Relaxed structures: I4/mmm Bi2O2Te(112) on P63/mmc WSe2(0001)

1 cell of Bi2O2Te(112) on 4 of WSe2(0001), with [1-10] along [1-100]; the film is strained by +1.5% and −5.0% in the plane and +1.7% along its normal. The learned potential PET-MAD placed the film on the substrate, for up to three pairs of terminations. DFT then relaxed up to 6 Å on each side of the interface, with the rest of the substrate held and the rest of the film rigid, and the same atoms of each slab alone.

The interface (18 Bi, 18 O, 32 Se, 9 Te and 16 W atoms), relaxed in r2SCAN+rVV10:
93
Lattice="0 5.7146 0 -6.5986 0 0 0 0 61.44" pbc="T T F"
Se -4.942 0.946 6.876
Se -1.643 0.946 6.876
Se -6.592 3.803 6.876
Se -3.293 3.803 6.876
W -6.595 1.898 8.54
W -3.296 1.898 8.54
W -4.945 4.755 8.54
W -1.646 4.755 8.54
Se -4.945 0.945 10.2
Se -1.646 0.945 10.2
Se -6.595 3.803 10.2
Se -3.296 3.803 10.2
Se -3.299 1.905 13.516
Se 0 1.905 13.516
Se -4.949 4.762 13.516
Se -1.65 4.762 13.516
W -4.949 0.952 15.182
W -1.65 0.952 15.182
W -3.299 3.81 15.182
W 0 3.81 15.182
Se -3.299 1.905 16.849
Se 0 1.905 16.849
Se -4.949 4.762 16.849
Se -1.65 4.762 16.849
Se -4.949 0.952 20.058
Se -1.65 0.952 20.058
Se -3.299 3.81 20.058
Se 0 3.81 20.058
W -3.299 1.905 21.724
W 0 1.905 21.724
W -4.949 4.762 21.724
W -1.65 4.762 21.724
Se -4.949 0.952 23.39
Se -1.65 0.952 23.39
Se -3.299 3.81 23.39
Se 0 3.81 23.39
Se -6.57 1.888 26.663
Se -3.278 1.89 26.669
Se -4.926 4.746 26.682
Se -1.627 4.739 26.676
W -4.927 0.945 28.344
W -1.621 0.941 28.327
W -6.575 3.779 28.34
W -3.277 3.788 28.345
Se -6.581 1.883 30.017
Se -3.263 1.882 30.006
Se -4.936 4.748 30.004
Se -1.621 4.752 29.996
Bi -3.116 5.099 33.027
Te -4.769 2.25 33.337
O -1.472 0.735 33.465
O -1.474 3.751 33.477
Bi -6.469 5.103 34.26
Bi -2.007 2.24 34.991
O -0.319 0.768 36.001
O -0.321 3.711 36
Te -3.627 5.095 35.976
Bi -5.318 2.254 36.782
Bi -0.852 5.093 37.763
O -5.83 0.833 38.587
Te -2.536 2.238 38.596
O -5.828 3.655 38.587
Bi -4.185 5.143 39.429
Bi -6.372 2.226 40.353
O -4.745 0.798 41.203
O -4.747 3.69 41.204
Te -1.452 5.095 41.213
Bi -3.101 2.285 42.046
Bi -5.289 5.083 42.97
O -3.663 0.833 43.821
Te -0.368 2.238 43.83
O -3.661 3.655 43.821
Bi -2.017 5.143 44.663
Bi -4.205 2.226 45.588
O -2.577 0.798 46.438
O -2.579 3.69 46.438
Te -5.883 5.095 46.447
Bi -0.933 2.285 47.28
Bi -3.121 5.083 48.205
O -1.495 0.833 49.055
Te -4.8 2.238 49.064
O -1.494 3.655 49.055
Bi -6.448 5.143 49.897
Bi -1.989 2.256 50.855
O -0.408 0.791 51.645
O -0.411 3.727 51.645
Te -3.695 5.112 51.657
Bi -5.281 2.263 52.665
Bi -0.839 5.11 53.388
O -5.845 0.743 54.162
O -5.844 3.77 54.168
Te -2.6 2.258 54.368
Bi -4.175 5.12 54.579

The strained slab of I4/mmm Bi2O2Te(112) alone (18 Bi, 18 O and 9 Te atoms), relaxed in r2SCAN+rVV10:
45
Lattice="0 5.7146 0 -6.5986 0 0 0 0 34.56" pbc="T T F"
Bi -3.11 5.093 6.476
Te -4.737 2.235 6.748
O -1.467 0.724 6.935
O -1.466 3.75 6.938
Bi -6.466 5.099 7.728
Bi -2.03 2.237 8.429
Te -3.618 5.09 9.415
O -0.313 0.763 9.468
O -0.316 3.708 9.465
Bi -5.325 2.25 10.229
Bi -0.848 5.089 11.219
O -5.821 0.827 12.04
Te -2.526 2.232 12.049
O -5.819 3.649 12.039
Bi -4.175 5.136 12.882
Bi -6.363 2.22 13.806
O -4.735 0.792 14.656
O -4.737 3.684 14.657
Te -1.443 5.089 14.666
Bi -3.091 2.279 15.499
Bi -5.279 5.077 16.423
O -3.653 0.827 17.274
Te -0.359 2.232 17.283
O -3.652 3.649 17.274
Bi -2.008 5.136 18.116
Bi -4.196 2.22 19.041
O -2.568 0.792 19.891
O -2.57 3.684 19.891
Te -5.874 5.089 19.9
Bi -0.924 2.279 20.733
Bi -3.112 5.077 21.658
O -1.486 0.827 22.508
Te -4.79 2.232 22.517
O -1.484 3.649 22.508
Bi -6.439 5.136 23.35
Bi -1.979 2.249 24.308
O -0.399 0.784 25.098
O -0.402 3.721 25.098
Te -3.685 5.106 25.11
Bi -5.272 2.257 26.118
Bi -0.829 5.104 26.841
O -5.835 0.737 27.615
O -5.835 3.764 27.621
Te -2.591 2.252 27.821
Bi -4.166 5.114 28.032
